Relaxed surfaces of TiSiGe (Fdd2)

Miller indices refer to the conventional cell with roughly a = 8.7 Å, b = 4.9 Å, c = 8.4 Å. A slab's termination, or an adsorbate's site, needn't be the most stable one. Unless it was free, the lattice is the bulk crystal's, which may come from another functional.

A (113) slab (8 Ge, 8 Si and 8 Ti atoms), relaxed in r2SCAN with the first 12 atoms held:
24
Lattice="4.9677 0 0 -1.336 7.6617 0 0 0 22.3521" pbc="T T F"
Ge 2.311 5.189 6.023
Ti 4.925 0.082 6.242
Si 1.089 2.678 6.191
Ge 2.432 0.566 6.55
Ti 3.604 3.025 6.773
Si -0.203 5.523 6.76
Ti 1.148 4.177 8.447
Si 2.358 6.732 8.448
Ge -0.063 1.64 8.472
Si 2.421 2.011 9.035
Ti -0.125 7.118 9.033
Ge 3.632 4.581 9.059
Si -0.064 3.178 10.843
Ti 3.687 0.656 10.863
Ge 1.101 5.766 10.868
Ti 2.429 3.573 11.416
Si 3.544 6.104 11.402
Ge 1.209 1.065 11.482
Ti -0.091 4.752 13.084
Si 1.132 7.126 13.184
Ge 3.67 2.213 13.27
Ti 3.584 7.624 13.63
Si 1.185 2.591 13.675
Ge 2.423 5.052 13.855

A (113) slab (8 Ge, 8 Si and 8 Ti atoms), relaxed in r2SCAN with the first 12 atoms held:
24
Lattice="4.9677 0 0 -1.336 7.6617 0 0 0 22.3521" pbc="T T F"
Ge 2.446 5.041 6.038
Si 1.195 2.542 6.229
Ti 3.611 7.615 6.246
Ge 3.683 2.187 6.652
Si 1.153 7.118 6.706
Ti -0.064 4.722 6.794
Ge 1.211 1.019 8.447
Ti 2.421 3.556 8.472
Si 3.632 6.111 8.471
Ge 1.148 5.74 9.033
Ti 3.694 0.615 9.059
Si -0.063 3.17 9.057
Ge 3.628 4.572 10.818
Si 2.46 1.968 10.876
Ti -0.112 7.071 10.912
Ge -0.008 1.626 11.384
Ti 1.154 4.153 11.418
Si 2.356 6.657 11.532
Ti 3.632 2.991 13.097
Si -0.195 5.465 13.156
Ge 2.462 0.559 13.357
Ti -0.009 0.064 13.634
Si 1.114 2.672 13.68
Ge 2.321 5.141 13.887

A (113) slab with H added as an adsorbate (8 Ge, 1 H, 8 Si and 8 Ti atoms), relaxed in r2SCAN with the first 12 atoms held:
25
Lattice="4.9677 0 0 -1.336 7.6617 0 0 0 22.3521" pbc="T T F"
Ge 2.311 5.189 6.023
Ti 4.925 0.082 6.242
Si 1.089 2.678 6.191
Ge 2.432 0.566 6.55
Ti 3.604 3.025 6.773
Si -0.203 5.523 6.76
Ti 1.148 4.177 8.447
Si 2.358 6.732 8.448
Ge -0.063 1.64 8.472
Si 2.421 2.011 9.035
Ti -0.125 7.118 9.033
Ge 3.632 4.581 9.059
Ti 3.687 0.641 10.856
Si -0.083 3.181 10.852
Ge 1.112 5.761 10.869
Ge 1.201 1.022 11.368
Si 3.57 6.09 11.404
Ti 2.404 3.575 11.484
Ti 0.026 4.698 13.135
Si 1.137 7.197 13.204
Ge 3.627 2.192 13.262
Ti 4.956 0.011 13.596
Si 1.124 2.404 13.648
Ge 2.561 5.219 13.751
H 0.804 3.615 14.649

A (113) slab with H added as an adsorbate (8 Ge, 1 H, 8 Si and 8 Ti atoms), relaxed in r2SCAN with the first 12 atoms held:
25
Lattice="4.9677 0 0 -1.336 7.6617 0 0 0 22.3521" pbc="T T F"
Ge 2.311 5.189 6.023
Ti 4.925 0.082 6.242
Si 1.089 2.678 6.191
Ge 2.432 0.566 6.55
Ti 3.604 3.025 6.773
Si -0.203 5.523 6.76
Ti 1.148 4.177 8.447
Si 2.358 6.732 8.448
Ge -0.063 1.64 8.472
Si 2.421 2.011 9.035
Ti -0.125 7.118 9.033
Ge 3.632 4.581 9.059
Ti 3.711 0.669 10.844
Si -0.069 3.199 10.887
Ge 1.101 5.744 10.851
Ti 2.428 3.558 11.399
Si 3.545 6.104 11.404
Ge 1.226 1.066 11.467
Si 1.238 7.182 13.031
Ti -0.132 4.87 13.207
Ge 3.625 2.192 13.346
Si 1.144 2.61 13.632
Ti -1.299 7.57 13.636
Ge 2.361 4.988 13.877
H -0.295 6.261 14.496
